Relaxed structures: C2/m In2Si2O7(110) on P-3m1 MgBr2(0001)

3 cells of In2Si2O7(110) on 6 of MgBr2(0001), with [1-1-2] along [11-20]; the film is strained by +2.2% and −2.3% in the plane and +0.1% along its normal. The learned potential PET-MAD placed the film on the substrate, for up to three pairs of terminations. DFT then relaxed up to 6 Å on each side of the interface, with the rest of the substrate held and the rest of the film rigid, and the same atoms of each slab alone.

The interface (36 Br, 24 In, 18 Mg, 84 O and 24 Si atoms), relaxed in r2SCAN+rVV10:
186
Lattice="-7.6472 0 0 1.9118 -9.9341 0 0 0 51.2" pbc="T T F"
Br -3.821 -8.829 6.635
Br 0.002 -8.829 6.635
Br -5.733 -5.518 6.635
Br -1.91 -5.518 6.635
Br -3.822 -2.206 6.635
Br 0.002 -2.206 6.635
Mg -1.912 -9.932 8.138
Mg 1.912 -9.932 8.138
Mg -3.823 -6.62 8.138
Mg 0 -6.62 8.138
Mg -5.735 -3.309 8.138
Mg -1.912 -3.309 8.138
Br -5.733 -7.725 9.633
Br -1.909 -7.725 9.633
Br -3.821 -4.414 9.633
Br 0.002 -4.414 9.633
Br -5.733 -1.103 9.633
Br -1.909 -1.103 9.633
Br -3.824 -8.83 12.893
Br 0 -8.83 12.893
Br -5.735 -5.519 12.893
Br -1.912 -5.519 12.893
Br -3.824 -2.208 12.893
Br 0 -2.208 12.893
Mg -3.824 -6.623 14.39
Mg 0 -6.623 14.39
Mg -5.735 -3.311 14.39
Mg -1.912 -3.311 14.39
Mg -3.824 0 14.39
Mg 0 0 14.39
Br -5.735 -7.726 15.887
Br -1.912 -7.726 15.887
Br -3.824 -4.415 15.887
Br 0 -4.415 15.887
Br -5.735 -1.104 15.887
Br -1.912 -1.104 15.887
Br 0.013 -8.788 19.078
Br -1.95 -5.518 19.148
Br -3.889 -2.225 19.143
Br 0.023 -2.206 19.121
Br -3.842 -8.805 19.163
Br -5.712 -5.51 19.21
Mg -1.888 -9.918 20.573
Mg 1.868 -9.916 20.608
Mg -0.01 -6.605 20.638
Mg -1.917 -3.3 20.598
Mg -3.806 -6.622 20.733
Mg -5.781 -3.307 20.713
Br -1.935 -1.113 22.02
Br -1.858 -7.77 22.111
Br -0.066 -4.409 22.14
Br -5.754 -7.737 22.187
Br -3.821 -4.381 22.215
Br -5.76 -1.059 22.16
O 0.393 -9.648 24.714
O -2.822 -6.332 24.716
O -5.985 -3.043 24.701
O -3.335 -9.075 24.934
O -6.504 -5.784 24.927
O -2.065 -2.46 24.938
In -2.761 -4.364 25.345
In -5.916 -1.064 25.327
In 0.471 -7.686 25.352
Si -6.101 -4.372 25.647
Si -2.908 -7.67 25.653
Si -1.631 -1.053 25.652
O -1.412 -7.745 26.385
O -4.621 -4.443 26.404
O -0.138 -1.137 26.384
O 0.461 -4.091 26.824
O -2.695 -0.767 26.847
O -3.968 -7.395 26.856
O 1.114 -7.936 27.313
O -2.09 -4.625 27.306
O -5.259 -1.312 27.295
Si -5.068 -7.715 27.994
Si -0.621 -4.404 27.981
Si -3.797 -1.09 27.984
In -0.827 -7.853 28.45
In -7.196 -1.233 28.447
In -4.015 -4.544 28.456
O -4.7 -9.085 28.783
O -0.241 -5.768 28.777
O -3.426 -2.456 28.78
O -1.796 -9.707 28.948
O -0.521 -3.087 28.943
O -4.977 -6.401 28.96
O 0.625 -8 30.009
O -2.346 -7.371 29.995
O -2.561 -4.689 30.009
O -5.533 -4.06 29.995
O -5.747 -1.377 30.009
O -1.072 -0.748 29.995
In -3.327 -9.237 30.422
In 1.134 -5.926 30.422
In -2.053 -2.615 30.422
Si 0.957 -9.32 30.888
Si -2.229 -6.008 30.888
Si -5.416 -2.697 30.888
O -5.239 -9.186 31.624
O -0.778 -5.875 31.624
O -3.965 -2.563 31.624
O -0.176 -9.397 32.029
O -3.362 -6.086 32.029
O -6.549 -2.775 32.029
O -2.764 -9.61 32.426
O -5.95 -6.298 32.426
O -1.49 -2.987 32.426
Si -1.314 -9.476 33.164
Si -4.501 -6.165 33.164
Si -0.04 -2.853 33.164
In -4.678 -9.558 33.629
In -0.217 -6.247 33.629
In -3.404 -2.936 33.629
O -4.172 -7.485 34.044
O 0.289 -4.173 34.044
O -2.897 -0.862 34.044
O -1.197 -8.114 34.058
O -4.383 -4.803 34.058
O 0.077 -1.491 34.058
O -3.231 -9.73 35.196
O 1.445 -9.101 35.181
O 1.23 -6.419 35.196
O -1.742 -5.79 35.181
O -1.956 -3.107 35.196
O -4.928 -2.478 35.181
In -2.722 -7.656 35.608
In -5.909 -4.345 35.608
In -1.448 -1.033 35.608
Si -6.086 -7.739 36.075
Si -1.625 -4.427 36.075
Si -4.811 -1.116 36.075
O -4.635 -7.605 36.81
O -0.174 -4.293 36.81
O -3.36 -0.982 36.81
O 0.429 -7.816 37.215
O -2.758 -4.505 37.215
O -5.944 -1.193 37.215
O -2.159 -8.028 37.613
O -5.346 -4.717 37.613
O -0.885 -1.406 37.613
Si -0.71 -7.895 38.35
Si -3.896 -4.583 38.35
Si -7.082 -1.272 38.35
In -4.073 -7.977 38.816
In 0.387 -4.666 38.816
In -2.799 -1.354 38.816
O -5.053 -9.844 39.244
O -0.381 -9.215 39.23
O -0.592 -6.533 39.244
O -3.567 -5.903 39.23
O -3.779 -3.221 39.244
O -6.754 -2.592 39.23
O -5.608 -7.507 40.299
O -1.147 -4.196 40.299
O -4.334 -0.884 40.299
O -2.71 -8.14 40.468
O -5.896 -4.829 40.468
O -1.436 -1.517 40.468
In 1.083 -9.367 40.788
In -2.103 -6.056 40.788
In -5.29 -2.745 40.788
Si -2.323 -9.503 41.259
Si -5.51 -6.192 41.259
Si -1.049 -2.88 41.259
O -0.849 -9.269 41.915
O -4.035 -5.958 41.915
O 0.426 -2.647 41.915
O -3.386 -9.816 42.436
O 1.074 -6.505 42.436
O -2.112 -3.194 42.436
O 1.689 -9.467 42.855
O -1.497 -6.156 42.855
O -4.683 -2.845 42.855
Si -4.476 -9.543 43.619
Si -0.015 -6.231 43.619
Si -3.201 -2.92 43.619
In -0.199 -9.532 43.872
In -3.385 -6.221 43.872
In -6.572 -2.909 43.872
O -4.062 -8.125 44.327
O 0.399 -4.814 44.327
O -2.788 -1.503 44.327
O -0.133 -7.573 44.554
O -3.319 -4.261 44.554
O -6.505 -0.95 44.554

The strained slab of C2/m In2Si2O7(110) alone (24 In, 84 O and 24 Si atoms), relaxed in r2SCAN+rVV10:
132
Lattice="-7.6472 0 0 1.9118 -9.9341 0 0 0 33.6" pbc="T T F"
O 0.389 -9.644 6.873
O -2.798 -6.333 6.874
O -5.984 -3.021 6.874
O -3.338 -9.093 7.105
O -6.525 -5.782 7.105
O -2.064 -2.47 7.105
In 0.451 -7.687 7.543
In -2.735 -4.375 7.543
In -5.921 -1.064 7.543
Si -2.916 -7.675 7.806
Si -6.103 -4.364 7.806
Si -1.642 -1.052 7.806
O -1.431 -7.752 8.567
O -4.618 -4.441 8.567
O -0.157 -1.129 8.567
O -3.994 -7.394 8.998
O 0.467 -4.083 8.998
O -2.719 -0.771 8.998
O 1.105 -7.944 9.498
O -2.081 -4.632 9.498
O -5.268 -1.321 9.498
Si -5.068 -7.714 10.161
Si -0.607 -4.403 10.161
Si -3.794 -1.092 10.161
In -0.828 -7.853 10.631
In -4.015 -4.542 10.631
In -7.201 -1.231 10.631
O -4.689 -9.08 10.954
O -0.228 -5.769 10.954
O -3.415 -2.457 10.954
O -1.787 -9.712 11.127
O -4.973 -6.401 11.127
O -0.512 -3.089 11.127
O 0.63 -8.003 12.19
O -2.342 -7.374 12.175
O -2.557 -4.691 12.19
O -5.529 -4.062 12.175
O -5.743 -1.38 12.19
O -1.068 -0.751 12.175
In -3.323 -9.24 12.602
In 1.138 -5.928 12.602
In -2.048 -2.617 12.602
Si 0.961 -9.322 13.069
Si -2.225 -6.011 13.069
Si -5.412 -2.7 13.069
O -5.235 -9.188 13.804
O -0.774 -5.877 13.804
O -3.96 -2.566 13.804
O -0.172 -9.4 14.209
O -3.358 -6.088 14.209
O -6.544 -2.777 14.209
O -2.76 -9.612 14.606
O -5.946 -6.301 14.606
O -1.485 -2.99 14.606
Si -1.31 -9.479 15.344
Si -4.496 -6.167 15.344
Si -0.036 -2.856 15.344
In -4.674 -9.561 15.81
In -0.213 -6.25 15.81
In -3.399 -2.938 15.81
O -1.193 -8.116 16.238
O -4.168 -7.487 16.224
O -4.379 -4.805 16.238
O 0.293 -4.176 16.224
O 0.082 -1.494 16.238
O -2.893 -0.864 16.224
O -3.227 -9.733 17.376
O 1.449 -9.104 17.361
O 1.234 -6.421 17.376
O -1.738 -5.792 17.361
O -1.952 -3.11 17.376
O -4.924 -2.481 17.361
In -2.718 -7.659 17.788
In -5.904 -4.347 17.788
In -1.444 -1.036 17.788
Si -6.081 -7.741 18.255
Si -1.621 -4.43 18.255
Si -4.807 -1.118 18.255
O -4.63 -7.607 18.99
O -0.169 -4.296 18.99
O -3.356 -0.985 18.99
O 0.433 -7.819 19.396
O -2.753 -4.507 19.396
O -5.94 -1.196 19.396
O -2.155 -8.031 19.793
O -5.342 -4.72 19.793
O -0.881 -1.408 19.793
Si -0.705 -7.897 20.53
Si -3.892 -4.586 20.53
Si -7.078 -1.275 20.53
In -4.069 -7.98 20.996
In 0.392 -4.668 20.996
In -2.795 -1.357 20.996
O -5.049 -9.846 21.424
O -0.377 -9.217 21.41
O -0.588 -6.535 21.424
O -3.563 -5.906 21.41
O -3.775 -3.224 21.424
O -6.749 -2.595 21.41
O -5.604 -7.51 22.479
O -1.143 -4.198 22.479
O -4.33 -0.887 22.479
O -2.706 -8.143 22.648
O -5.892 -4.831 22.648
O -1.431 -1.52 22.648
In 1.087 -9.37 22.968
In -2.099 -6.058 22.968
In -5.285 -2.747 22.968
Si -2.319 -9.506 23.439
Si -5.505 -6.194 23.439
Si -1.045 -2.883 23.439
O -0.845 -9.272 24.095
O -4.031 -5.96 24.095
O 0.43 -2.649 24.095
O -3.382 -9.819 24.616
O 1.079 -6.508 24.616
O -2.108 -3.196 24.616
O 1.694 -9.47 25.036
O -1.493 -6.159 25.036
O -4.679 -2.847 25.036
Si -4.472 -9.545 25.8
Si -0.011 -6.234 25.8
Si -3.197 -2.922 25.8
In -0.195 -9.535 26.052
In -3.381 -6.223 26.052
In -6.568 -2.912 26.052
O -4.058 -8.128 26.508
O 0.403 -4.816 26.508
O -2.783 -1.505 26.508
O -0.129 -7.575 26.735
O -3.315 -4.264 26.735
O -6.501 -0.953 26.735
